Relaxed point defects in C6B5N5 (Cc)

Each is one defect in a periodic cell, named by the atoms that it adds and removes. Nearby atoms may have rearranged, and its site needn't be the most stable one. Unless it was free, the lattice is the bulk crystal's, which may come from another functional.

One interstitial N atom (B60C72N61, charge -2, atomic moments summing to 0.6 μB), loosely relaxed in r2SCAN+rVV10:
193
Lattice="4.0043 0 7.8967 -8.7469 0 4.0975 2.0021 -19.8864 3.9484" pbc="T T T"
C -0.715 -3.067 1.211
C -0.677 -0.616 1.239
C -0.948 -4.304 1.887
C -0.969 -1.842 1.885
C -1.475 -4.282 3.221
C -1.497 -1.833 3.223
C -1.314 -6.715 3.273
N -5.088 -1.884 3.429
N -0.978 -11.709 3.518
N -1.113 -9.226 3.475
C 1.972 -18.05 3.909
C -1.674 -5.51 3.893
C -1.765 -3.059 3.877
C -1.73 -0.609 3.905
B -5.508 -5.704 4.046
B 1.84 -3.138 4.006
B 1.886 -0.614 4.007
B -1.498 -7.99 4.067
B 1.94 -5.651 4.066
B -5.394 -3.154 4.079
B -5.292 -0.624 4.104
B -1.27 -12.961 4.181
B -1.307 -10.471 4.168
C 1.442 -18.053 5.246
C -2.22 -5.519 5.234
C -2.299 -3.064 5.208
C -2.26 -0.615 5.235
C 1.594 -15.611 5.315
N 1.312 -3.13 5.346
N 1.355 -0.612 5.345
N -2.099 -17.99 5.431
C 1.738 -13.174 5.389
N -2.061 -7.953 5.401
N -5.939 -5.661 5.428
N 1.41 -5.64 5.402
N -5.915 -3.14 5.42
N -5.824 -0.619 5.44
N -1.932 -15.478 5.482
N -1.82 -12.963 5.516
N -1.875 -10.457 5.489
N 1.92 -10.65 5.587
N -5.451 -10.637 5.613
N -5.691 -8.153 5.55
N 1.791 -8.12 5.555
C 1.115 -19.275 5.877
C 1.254 -16.831 5.948
C -2.548 -4.295 5.877
C -2.557 -1.84 5.878
C 1.413 -14.386 6.011
C -2.419 -6.731 5.955
B 1.085 -4.394 6.033
B 1.064 -1.874 6.004
B -2.433 -19.247 6.072
B -2.276 -16.732 6.119
B -2.245 -9.215 6.126
B 1.321 -6.905 6.125
B -6.159 -4.408 6.093
B -6.127 -1.881 6.091
B -2.132 -14.22 6.165
B -5.687 -11.878 6.247
B 1.563 -11.874 6.172
B -2.106 -11.708 6.179
B -6.02 -6.918 6.165
B -5.763 -9.369 6.272
B 2.028 -9.359 6.429
N 3.49 -9.305 7.006
C 0.588 -19.27 7.211
C -3.091 -4.274 7.201
C -3.091 -1.831 7.214
C 0.729 -16.822 7.28
C -2.976 -6.709 7.252
N 0.525 -1.876 7.339
N -2.966 -19.25 7.408
C -6.439 -16.828 7.379
C 0.894 -14.37 7.359
N -2.793 -9.231 7.439
N 0.733 -6.899 7.45
N 0.541 -4.395 7.367
N -6.648 -1.873 7.433
N -2.809 -16.736 7.455
C -6.287 -14.373 7.454
N -2.661 -14.227 7.501
N 1.022 -11.924 7.529
N -2.638 -11.716 7.513
N -6.449 -6.895 7.544
N -6.636 -4.392 7.454
N -6.205 -11.925 7.602
N 1.021 -9.396 7.58
N -6.166 -9.4 7.652
C 3.87 -5.514 7.77
C 3.808 -3.06 7.77
C 3.852 -0.613 7.803
C 0.392 -18.046 7.908
C -3.317 -5.496 7.869
C -3.37 -3.053 7.864
C -3.318 -0.608 7.899
B 4.019 -17.979 7.992
C 0.55 -15.591 7.986
B -3.193 -7.993 8.04
B 0.248 -3.14 8.005
B 0.304 -0.618 8.007
B -3.15 -17.99 8.092
C -6.625 -15.594 8.081
B -2.989 -15.477 8.144
C 0.703 -13.146 8.085
B 0.528 -8.166 8.139
B 0.317 -5.664 8.055
C -6.491 -13.15 8.174
B -2.887 -12.969 8.179
B 0.729 -10.63 8.205
B -2.968 -10.462 8.18
B -6.394 -10.645 8.337
B -6.526 -8.138 8.299
C 3.378 -5.523 9.131
C -0.137 -18.052 9.245
C -3.866 -5.504 9.2
C -3.902 -3.06 9.198
C -3.845 -0.614 9.232
N 3.488 -17.982 9.329
C 0.025 -15.611 9.32
N 3.595 -7.957 9.304
N -3.771 -7.935 9.347
N -0.322 -5.662 9.348
N -0.314 -3.14 9.328
N -0.234 -0.619 9.342
N -3.682 -17.989 9.428
N 3.664 -15.467 9.385
C 0.174 -13.176 9.397
N 3.818 -12.949 9.428
N 3.825 -10.416 9.396
N -0.195 -8.162 9.393
N -3.514 -15.476 9.482
N -3.396 -12.965 9.516
N 0.115 -10.644 9.503
N -3.467 -10.437 9.505
C -0.467 -19.274 9.873
C -0.321 -16.831 9.949
C 3.228 -6.757 9.851
C -4.076 -6.719 9.896
C -4.161 -4.287 9.862
C -4.145 -1.837 9.876
B 3.157 -19.239 9.971
B 3.315 -16.721 10.017
C -0.157 -14.387 10.015
B 3.441 -9.201 10.04
B -0.652 -6.93 10.014
B -0.613 -4.408 9.987
B -0.545 -1.883 9.992
B -4.015 -19.245 10.068
B -3.857 -16.727 10.117
B 3.485 -14.201 10.067
B -0.11 -11.886 10.144
B 3.577 -11.67 10.066
B -0.319 -9.4 10.121
B -3.701 -14.211 10.168
B -3.65 -11.69 10.176
B -3.885 -9.176 10.283
C -0.995 -19.272 11.207
N -1.387 -6.956 11.246
C -4.583 -6.719 11.22
C -4.674 -4.28 11.198
C -4.669 -1.833 11.214
N 2.624 -19.244 11.308
C -0.848 -16.827 11.281
N -1.183 -4.413 11.306
N -4.545 -19.24 11.406
N 2.783 -16.73 11.354
C -0.692 -14.377 11.358
N 2.949 -14.22 11.406
N -0.867 -9.449 11.422
N -4.385 -16.723 11.454
N -4.213 -14.204 11.509
N -0.64 -11.937 11.493
N -4.115 -11.674 11.525
N -3.266 -8.916 11.695
C -1.188 -18.049 11.906
B -1.783 -8.323 11.938
B -4.615 -8.109 11.947
B 2.439 -17.985 11.991
C -1.031 -15.597 11.986
B 2.607 -15.471 12.043
B -4.554 -15.457 12.144
C -0.905 -13.159 12.076
B -0.977 -10.654 12.149
B -4.459 -10.3 12.06
B -4.401 -12.918 12.182
C -1.719 -18.055 13.243
C -1.561 -15.615 13.317
C -1.424 -13.177 13.389
C -2.049 -19.275 13.873
C -1.905 -16.835 13.945
C -1.745 -14.388 14.01
C -2.576 -19.273 15.206

B in place of one C atom (B61C71N60, charge -1), relaxed in r2SCAN+rVV10:
192
Lattice="4.0043 0 7.8967 -8.7469 0 4.0975 2.0021 -19.8864 3.9484" pbc="T T T"
C -0.56 -3.074 1.308
C -0.589 -0.627 1.3
C -0.739 -6.745 2.03
C -0.796 -4.306 1.986
C -0.841 -1.85 1.967
C -1.258 -6.727 3.339
C -1.324 -4.292 3.317
C -1.371 -1.844 3.305
N -1.218 -11.757 3.46
N -1.235 -9.265 3.45
N -4.859 -4.373 3.499
N -4.909 -1.871 3.48
C 1.95 -18.066 3.917
C -1.551 -5.514 3.985
C -1.614 -3.064 3.975
C -1.642 -0.619 3.964
B 1.985 -0.619 4.041
B -1.477 -13.012 4.129
B -1.482 -10.516 4.121
B -1.513 -8.014 4.086
B 2.018 -3.119 4.054
B -5.18 -0.619 4.14
B -5.095 -5.62 4.172
B -5.146 -3.12 4.153
C 1.421 -18.061 5.256
C 1.47 -15.61 5.278
C -2.084 -5.533 5.329
C -2.141 -3.075 5.306
C -2.17 -0.627 5.297
N -2.116 -18.005 5.428
N -2.065 -15.503 5.446
C 1.514 -13.162 5.367
N 1.553 -10.616 5.416
N 1.566 -8.12 5.418
N -2.049 -7.981 5.429
N 1.54 -5.621 5.409
N 1.487 -3.121 5.388
N 1.455 -0.621 5.375
N -2.018 -13 5.46
N -5.61 -10.606 5.494
N -2.017 -10.493 5.453
N -5.599 -8.115 5.512
N -5.624 -5.618 5.506
N -5.678 -3.12 5.487
N -5.713 -0.62 5.473
C 1.15 -19.28 5.914
C 1.18 -16.827 5.928
C 1.234 -14.378 5.97
C -2.322 -6.745 6.027
C -2.377 -4.306 5.983
B 1.207 -1.87 6.045
C -2.421 -1.85 5.963
B -2.385 -19.255 6.09
B -2.355 -16.754 6.1
B -2.304 -14.255 6.118
B -5.886 -11.856 6.144
B 1.271 -11.877 6.074
B -2.277 -11.754 6.121
B 1.301 -9.373 6.077
B -2.295 -9.245 6.115
B 1.302 -6.868 6.08
B 1.254 -4.37 6.063
B -5.96 -1.869 6.144
B -5.865 -9.36 6.175
B -5.863 -6.862 6.179
B -5.912 -4.367 6.162
C 0.623 -19.28 7.247
C 0.65 -16.829 7.267
C 0.7 -14.371 7.311
C -2.84 -6.728 7.337
C -2.905 -4.293 7.315
C -2.952 -1.847 7.301
N -2.919 -19.256 7.423
C -6.514 -16.847 7.358
N -2.891 -16.755 7.432
C -6.44 -14.413 7.358
N 0.73 -11.904 7.417
N 0.767 -9.391 7.416
N -2.822 -9.265 7.446
N 0.774 -6.879 7.416
N 0.725 -4.374 7.398
N 0.676 -1.872 7.379
N -2.836 -14.255 7.45
N -6.406 -11.842 7.469
N -2.807 -11.757 7.456
N -6.393 -9.362 7.51
N -6.391 -6.867 7.514
N -6.441 -4.369 7.497
N -6.492 -1.87 7.477
C 0.372 -18.053 7.915
C 3.971 -3.067 7.874
C 3.941 -0.626 7.864
B 3.998 -18.005 7.992
C -6.748 -15.609 8.027
C 0.409 -15.596 7.954
B 4.047 -15.507 8.009
C 0.464 -13.147 8.004
C -3.132 -5.514 7.983
C -3.195 -3.066 7.972
C -3.225 -0.624 7.962
B 0.407 -0.62 8.04
B -3.171 -18.005 8.09
B -3.128 -15.506 8.106
B -6.682 -13.118 8.084
B -3.079 -13.012 8.12
B 0.489 -10.639 8.089
B -3.076 -10.516 8.115
B 0.513 -8.129 8.077
B -3.098 -8.014 8.082
B 0.49 -5.623 8.072
B 0.438 -3.121 8.052
B -6.664 -10.619 8.169
B -6.652 -8.114 8.178
B -6.677 -5.616 8.172
C 3.502 -5.532 9.229
C -0.159 -18.062 9.254
N 3.468 -18.006 9.326
C -0.118 -15.613 9.281
N 3.52 -15.504 9.344
C -0.055 -13.17 9.311
N 3.538 -7.98 9.328
C -3.664 -5.533 9.328
C -3.722 -3.077 9.303
C -3.752 -0.631 9.294
N -3.703 -18.005 9.424
N -3.653 -15.503 9.441
N 3.57 -13.001 9.359
N -0.035 -10.619 9.418
N -3.603 -10.493 9.45
N 3.57 -10.492 9.353
N -0.014 -8.123 9.413
N -3.631 -7.981 9.427
N -0.04 -5.622 9.406
N -0.092 -3.122 9.386
N -0.124 -0.62 9.374
N -3.603 -13 9.456
C -0.432 -19.283 9.912
C -0.405 -16.841 9.929
B 3.199 -19.255 9.988
B 3.234 -16.755 10
C -0.346 -14.387 9.951
B 3.293 -14.256 10.021
B 3.317 -11.754 10.023
B 3.295 -9.245 10.016
C -3.902 -6.745 10.026
C -3.958 -4.308 9.982
C -4.003 -1.854 9.961
B -0.372 -1.87 10.043
B -3.971 -19.254 10.086
B -3.943 -16.754 10.096
B -3.892 -14.256 10.113
B -0.311 -11.876 10.052
B -3.864 -11.754 10.118
B -0.282 -9.365 10.077
B -3.877 -9.245 10.113
B -0.278 -6.867 10.077
B -0.326 -4.37 10.061
C -0.96 -19.285 11.243
N 2.668 -19.257 11.323
C -0.931 -16.839 11.256
N 2.704 -16.756 11.335
C -0.876 -14.371 11.289
C -4.419 -6.728 11.336
C -4.485 -4.294 11.314
C -4.534 -1.848 11.3
N -4.501 -19.256 11.42
N -4.469 -16.756 11.432
N 2.761 -14.256 11.353
N -0.844 -11.91 11.391
N -0.812 -9.384 11.406
N -4.398 -9.265 11.446
N -0.806 -6.876 11.411
N -4.412 -14.256 11.45
N -4.382 -11.757 11.456
C -1.213 -18.062 11.913
C -1.166 -15.603 11.93
B 2.423 -18.005 11.992
B 2.476 -15.506 12.01
C -1.116 -13.15 11.995
C -4.712 -5.514 11.982
B -4.651 -13.012 12.121
B -1.086 -10.636 12.068
B -4.648 -10.516 12.117
B -1.068 -8.123 12.075
B -4.675 -8.014 12.082
C -1.743 -18.07 13.249
C -1.69 -15.629 13.254
C -1.629 -13.172 13.297
C -2.015 -19.289 13.909
C -1.985 -16.847 13.921
C -1.918 -14.411 13.929
C -2.542 -19.289 15.241

B in place of one N atom (B61C72N59, charge -2), loosely relaxed in r2SCAN+rVV10:
192
Lattice="4.0043 0 7.8967 -8.7469 0 4.0975 2.0021 -19.8864 3.9484" pbc="T T T"
C -0.538 -3.063 1.348
C -0.579 -0.61 1.314
C -0.734 -4.299 2.043
C -0.822 -1.837 1.995
C -0.748 -6.757 2.082
C -1.345 -1.839 3.325
C -1.178 -6.742 3.384
C -1.176 -4.27 3.397
N -1.276 -9.27 3.451
N -4.743 -4.376 3.525
N -4.825 -1.868 3.503
B 1.697 -5.625 3.838
C 1.947 -18.047 3.921
C 1.99 -15.59 3.929
B 1.963 -8.124 4.013
C -1.54 -3.071 4.018
B 1.955 -3.129 4.022
C -1.628 -0.619 3.981
B 2.018 -0.621 4.046
B -1.488 -13.009 4.132
B -1.502 -10.513 4.129
B -1.493 -8.015 4.114
B -4.989 -5.625 4.196
C -1.137 -5.508 4.193
B -5.043 -3.123 4.177
B -5.124 -0.621 4.155
B 0.49 -5.611 4.964
C 1.419 -18.05 5.255
C 1.462 -15.603 5.264
C 1.541 -13.167 5.284
N 1.379 -8.157 5.33
N 1.394 -3.093 5.35
C -2.145 -0.62 5.317
N -2.102 -18 5.43
N -2.066 -15.5 5.446
N 1.567 -10.634 5.391
C -1.981 -5.532 5.42
C -2.076 -3.072 5.363
N 1.504 -0.604 5.386
N -2.008 -12.998 5.47
N -5.586 -10.622 5.498
N -2.006 -10.492 5.473
N -5.532 -8.131 5.514
N -2.014 -7.984 5.47
N -5.55 -5.625 5.512
N -5.582 -3.118 5.505
N -5.662 -0.619 5.486
C 1.152 -19.276 5.924
C 1.171 -16.831 5.925
C 1.24 -14.383 5.933
B 0.803 -6.935 5.899
B 0.843 -4.31 5.922
B 1.294 -11.883 6.029
B 1.262 -9.382 6.039
C -2.334 -4.313 6.04
C -2.384 -1.856 5.998
B 1.229 -1.856 6.045
B -2.354 -19.254 6.097
B -2.349 -16.753 6.101
B -2.296 -14.253 6.124
B -5.88 -11.877 6.125
B -2.263 -11.75 6.137
B -2.278 -9.235 6.139
C -2.306 -6.737 6.078
B -5.842 -9.368 6.166
B -5.836 -6.873 6.167
B -5.855 -4.37 6.165
B -5.902 -1.874 6.157
C 0.626 -19.271 7.258
C 0.646 -16.82 7.255
C 0.709 -14.362 7.275
N 0.632 -6.902 7.345
C -2.93 -1.846 7.332
N -2.888 -19.254 7.43
C -6.521 -16.819 7.353
N -2.882 -16.752 7.434
C -6.461 -14.36 7.371
N 0.758 -11.914 7.375
N 0.765 -9.404 7.39
N -6.504 -6.884 7.429
C -2.871 -6.722 7.361
N -6.5 -4.375 7.438
N 0.631 -4.355 7.358
C -2.909 -4.29 7.352
N 0.72 -1.859 7.391
N -2.825 -14.253 7.458
N -6.418 -11.909 7.468
N -2.789 -11.755 7.473
N -6.418 -9.391 7.482
N -2.821 -9.263 7.468
N -6.464 -1.872 7.479
C 0.368 -18.049 7.922
C 0.411 -15.591 7.93
C 4.023 -5.509 7.933
C 3.978 -3.062 7.908
C 3.951 -0.615 7.88
B 4.015 -18.005 7.993
B 4.046 -15.505 8.008
C 0.478 -13.147 7.977
B 4.056 -10.515 8.017
B 4.01 -8.017 7.991
B 0.417 -5.626 8.012
C -3.16 -5.511 8.022
C -3.193 -3.065 8.008
C -3.207 -0.621 7.983
B -3.152 -18.005 8.093
B -3.117 -15.505 8.109
C -6.693 -13.145 8.072
B -3.06 -13.008 8.132
B 0.517 -10.647 8.062
B -3.068 -10.51 8.133
B 0.508 -8.134 8.055
B -3.128 -8.012 8.102
B 0.473 -3.116 8.059
B 0.456 -0.615 8.052
B -6.672 -10.643 8.151
C -0.157 -18.056 9.256
N 3.486 -17.996 9.328
C -0.117 -15.603 9.264
N 3.517 -15.499 9.342
C -0.04 -13.164 9.284
N 3.522 -10.499 9.346
N 3.47 -7.995 9.324
C 3.539 -5.529 9.269
C -3.725 -3.069 9.338
C -3.74 -0.618 9.313
N -3.686 -18.002 9.425
N -3.649 -15.501 9.442
N 3.558 -13 9.359
N 0.008 -10.626 9.401
N 0.053 -8.133 9.421
N -3.67 -7.982 9.44
N 0.019 -5.625 9.401
C -3.693 -5.53 9.352
N -0.005 -3.116 9.414
N -0.071 -0.614 9.389
N -3.595 -12.999 9.464
N -3.611 -10.492 9.461
C -0.417 -19.286 9.924
C -0.406 -16.833 9.924
C -0.342 -14.382 9.933
B 3.234 -19.247 9.995
B 3.237 -16.75 9.999
B 3.279 -14.253 10.018
B -0.282 -11.878 10.031
B 3.286 -11.754 10.021
B 3.238 -9.246 10.009
C -3.973 -4.306 10.014
C -3.998 -1.843 9.99
B -3.942 -19.256 10.09
B -3.932 -16.754 10.097
B -3.884 -14.254 10.118
B -3.866 -11.752 10.125
B -0.218 -9.373 10.078
B -3.91 -9.241 10.119
B -0.192 -6.871 10.085
C -3.947 -6.746 10.059
B -0.232 -4.373 10.077
B -0.292 -1.868 10.066
C -0.946 -19.274 11.261
N 2.702 -19.248 11.33
C -0.932 -16.822 11.253
N 2.706 -16.749 11.333
C -0.873 -14.362 11.273
C -4.488 -4.283 11.349
C -4.525 -1.838 11.323
N -4.475 -19.253 11.423
N -4.463 -16.752 11.431
N 2.754 -14.253 11.354
N -0.818 -11.909 11.376
N 2.77 -11.757 11.361
N -0.744 -9.396 11.414
N -4.45 -9.269 11.444
N -0.698 -6.882 11.431
C -4.454 -6.728 11.356
N -4.415 -14.254 11.451
N -4.403 -11.758 11.456
C -1.208 -18.054 11.92
C -1.17 -15.594 11.926
B 2.437 -18.002 11.994
B 2.468 -15.504 12.008
C -1.105 -13.146 11.973
B -4.66 -13.01 12.123
B -1.047 -10.644 12.067
B -0.981 -8.131 12.085
C -1.739 -18.055 13.255
C -1.7 -15.601 13.26
C -1.626 -13.162 13.278
C -2.007 -19.279 13.922
C -1.989 -16.831 13.921
C -1.926 -14.381 13.927
C -2.536 -19.27 15.255

B in place of one N atom (B61C72N59, charge -1, atomic moments summing to 0.6 μB), loosely relaxed in r2SCAN+rVV10:
192
Lattice="4.0043 0 7.8967 -8.7469 0 4.0975 2.0021 -19.8864 3.9484" pbc="T T T"
C -0.54 -3.062 1.343
C -0.572 -0.612 1.318
C -0.746 -4.295 2.038
C -0.818 -1.837 1.992
C -0.715 -6.747 2.077
C -1.346 -1.833 3.326
C -1.149 -6.731 3.397
C -1.201 -4.268 3.385
N -1.234 -11.753 3.467
N -1.247 -9.263 3.464
N -4.748 -4.378 3.519
N -4.828 -1.87 3.499
B 1.701 -5.631 3.826
C 1.958 -18.049 3.924
B 1.972 -8.129 4.017
C -1.555 -3.058 4.012
B 1.94 -3.13 4.011
C -1.624 -0.613 3.985
B 2.02 -0.622 4.045
B -1.493 -13.007 4.131
B -1.495 -10.51 4.134
B -1.472 -8.013 4.127
B -4.989 -5.627 4.193
C -1.224 -5.498 4.158
B -5.046 -3.124 4.172
B -5.123 -0.622 4.155
B 0.488 -5.629 4.951
C 1.428 -18.049 5.261
C 1.469 -15.605 5.267
C 1.544 -13.173 5.29
N 1.376 -8.164 5.331
C -2.092 -3.069 5.349
N 1.357 -3.095 5.331
C -2.143 -0.621 5.318
N -2.1 -18.001 5.431
N -2.068 -15.499 5.447
N 1.574 -10.639 5.398
C -2.013 -5.524 5.407
N 1.502 -0.607 5.384
N -2.015 -12.996 5.469
N -5.58 -10.626 5.505
N -2.01 -10.489 5.474
N -5.521 -8.135 5.519
N -2.024 -7.976 5.465
N -5.546 -5.628 5.511
N -5.582 -3.121 5.502
N -5.657 -0.621 5.487
C 1.162 -19.272 5.926
C 1.179 -16.83 5.932
C 1.244 -14.387 5.937
B 0.788 -6.952 5.895
B 0.802 -4.305 5.905
B 1.297 -11.886 6.036
B 1.263 -9.389 6.044
C -2.357 -4.305 6.03
C -2.389 -1.851 5.994
B 1.209 -1.857 6.035
B -2.352 -19.254 6.097
B -2.349 -16.753 6.102
B -2.302 -14.252 6.123
B -5.875 -11.879 6.132
B -2.27 -11.749 6.137
B -2.286 -9.235 6.138
C -2.32 -6.734 6.067
B -5.831 -9.372 6.174
B -5.824 -6.877 6.169
B -5.854 -4.372 6.161
B -5.9 -1.876 6.155
C 0.635 -19.269 7.259
C 0.654 -16.822 7.262
C 0.712 -14.363 7.281
N 0.61 -6.908 7.335
N 0.589 -4.36 7.338
C -2.922 -4.287 7.344
C -2.932 -1.84 7.33
N -2.885 -19.255 7.43
C -6.512 -16.823 7.359
N -2.881 -16.752 7.435
C -6.457 -14.362 7.378
N 0.758 -11.919 7.379
N 0.762 -9.409 7.393
N -6.493 -6.888 7.431
C -2.878 -6.718 7.354
N -6.508 -4.379 7.431
N 0.702 -1.861 7.381
N -2.831 -14.252 7.457
N -6.412 -11.914 7.474
N -2.796 -11.752 7.473
N -6.405 -9.395 7.491
N -2.826 -9.259 7.465
N -6.466 -1.875 7.477
C 0.378 -18.049 7.924
C 0.416 -15.589 7.935
C 3.978 -3.057 7.904
C 3.957 -0.613 7.884
B 4.02 -18.006 7.995
C -6.75 -15.589 8.032
B 4.046 -15.505 8.009
C 0.478 -13.15 7.982
B 4.037 -8.012 7.996
B 0.388 -5.631 7.998
C -3.168 -5.508 8.011
C -3.197 -3.06 8.001
B 0.447 -3.117 8.045
C -3.204 -0.618 7.986
B 0.45 -0.616 8.049
B -3.15 -18.006 8.094
B -3.119 -15.505 8.11
C -6.689 -13.148 8.078
B -3.067 -13.008 8.132
B 0.515 -10.653 8.066
B -3.072 -10.508 8.133
B 0.498 -8.14 8.053
B -3.129 -8.008 8.098
B -6.663 -10.648 8.159
C -0.149 -18.053 9.262
N 3.492 -17.997 9.33
C -0.112 -15.605 9.267
N 3.517 -15.498 9.344
C -0.042 -13.171 9.29
N 3.517 -7.984 9.34
C -3.698 -5.526 9.348
C 3.536 -5.526 9.27
C -3.727 -3.067 9.331
C -3.734 -0.619 9.315
N -3.682 -18.003 9.427
N -3.65 -15.501 9.443
N 3.556 -12.997 9.362
N 0.007 -10.63 9.405
N 3.542 -10.492 9.357
N 0.049 -8.136 9.42
N -3.666 -7.976 9.438
N 0.005 -5.628 9.391
N -0.019 -3.118 9.404
N -0.072 -0.616 9.387
N -3.601 -12.997 9.465
N -3.611 -10.489 9.463
C -0.41 -19.28 9.926
C -0.399 -16.832 9.931
C -0.34 -14.385 9.937
B 3.237 -19.248 9.996
B 3.24 -16.751 10.001
B 3.276 -14.252 10.019
B -0.284 -11.881 10.036
B 3.292 -11.75 10.026
B 3.273 -9.24 10.024
C -3.942 -6.741 10.049
C -3.977 -4.302 10.009
C -3.994 -1.843 9.987
B -3.937 -19.257 10.092
B -3.93 -16.754 10.099
B -3.887 -14.253 10.119
B -3.867 -11.749 10.127
B -0.219 -9.377 10.081
B -3.903 -9.238 10.122
B -0.201 -6.874 10.079
B -0.245 -4.374 10.068
B -0.299 -1.869 10.061
C -0.938 -19.274 11.26
N 2.704 -19.249 11.33
C -0.925 -16.827 11.26
N 2.708 -16.749 11.335
C -0.872 -14.364 11.28
C -4.491 -4.282 11.343
C -4.522 -1.836 11.325
N -4.468 -19.255 11.425
N -4.46 -16.752 11.433
N 2.748 -14.251 11.354
N -0.818 -11.913 11.38
N -0.742 -9.4 11.417
N -0.697 -6.885 11.43
C -4.445 -6.721 11.356
N -4.418 -14.252 11.452
N -4.399 -11.754 11.46
N -4.433 -9.264 11.451
C -1.199 -18.055 11.923
C -1.165 -15.593 11.931
B 2.44 -18.002 11.995
B 2.466 -15.503 12.009
C -1.104 -13.147 11.978
C -4.721 -5.505 12.02
B -4.661 -13.008 12.125
B -1.044 -10.648 12.073
B -4.676 -10.511 12.121
B -0.975 -8.134 12.088
C -1.73 -18.053 13.261
C -1.694 -15.604 13.263
C -1.624 -13.168 13.284
C -1.997 -19.276 13.925
C -1.981 -16.832 13.927
C -1.922 -14.385 13.931
C -2.526 -19.271 15.257
